Relaxed point defects in AgBiO2 (P21/m)

Each is one defect in a periodic cell, named by the atoms that it adds and removes. Nearby atoms may have rearranged, and its site needn't be the most stable one. Unless it was free, the lattice is the bulk crystal's, which may come from another functional.

One interstitial O atom (Ag12Bi12O25, charge -2), loosely relaxed in r2SCAN+rVV10:
49
Lattice="6.558 -7.0367 -0.0768 2.8865 7.0367 -6.058 3.6716 7.0367 5.9812" pbc="T T T"
Ag 9.148 0.765 -5.119
Bi 5.878 2.637 -4.519
Bi 5.934 6.149 -4.515
O 4.525 4.421 -4.253
O 4.509 7.858 -4.246
O 4.938 -0.898 -1.952
O 4.985 2.647 -1.936
O 4.927 6.14 -1.916
O 4.989 9.641 -1.87
Bi 10.196 4.39 -1.773
Bi 3.582 0.863 -1.679
Bi 10.087 0.863 -1.739
Bi 3.545 4.39 -1.683
Ag 6.892 -4.435 -1.184
Ag 6.864 -0.905 -1.247
Ag 6.858 6.149 -1.178
Ag 6.883 2.77 -1.134
Ag 6.877 9.569 -1.062
O 8.847 -0.893 -0.813
O 8.876 2.67 -0.603
O 8.843 6.167 -0.629
O 8.875 9.688 -0.582
O 2.373 -0.882 -0.49
O 2.298 2.59 -0.517
O 10.853 4.467 0.295
O 10.826 7.919 0.303
O 4.264 -2.634 0.394
O 4.289 0.849 0.378
O 4.162 4.396 0.383
O 4.163 7.88 0.392
Ag 6.288 11.569 0.916
Ag 6.227 -2.712 0.983
Ag 6.251 0.941 0.959
Ag 6.16 4.509 1.085
Ag 6.165 7.764 1.103
Bi 9.53 6.168 1.414
Bi 9.526 2.671 1.474
Bi 2.962 2.608 1.555
Bi 3.088 6.152 1.551
O 8.165 4.413 1.718
O 8.172 7.941 1.725
O 8.08 -2.855 1.826
O 8.099 1.084 1.815
O 5.051 6.146 2.585
O 8.626 -0.849 4.006
O 8.648 2.665 4.066
Bi 7.29 0.906 4.268
Bi 7.206 4.429 4.309
Ag 4.078 6.204 4.744
